Relaxed structures from a DFT study of the gas-phase silylation In(CH3)3 + Si2H6 → In(SiH3)(CH3)2 + SiH3CH3

They can include metastable forms and fragments. Learned potentials proposed many of the starting structures.

A free molecule (2 C, 9 H, 1 In and 1 Si atoms, singlet), relaxed in ωB97X-D3(BJ):
13
pbc="F F F"
In -0.072 -0.03 0.092
C -1.375 -1.688 -0.339
H -2.415 -1.435 -0.078
H -1.086 -2.554 0.279
H -1.341 -1.993 -1.395
C -0.226 0.856 2.047
H 0.417 1.74 2.165
H -1.269 1.148 2.25
H 0.059 0.115 2.813
Si 1.571 0.823 -1.662
H 0.842 1.557 -2.737
H 2.594 1.757 -1.112
H 2.302 -0.295 -2.325
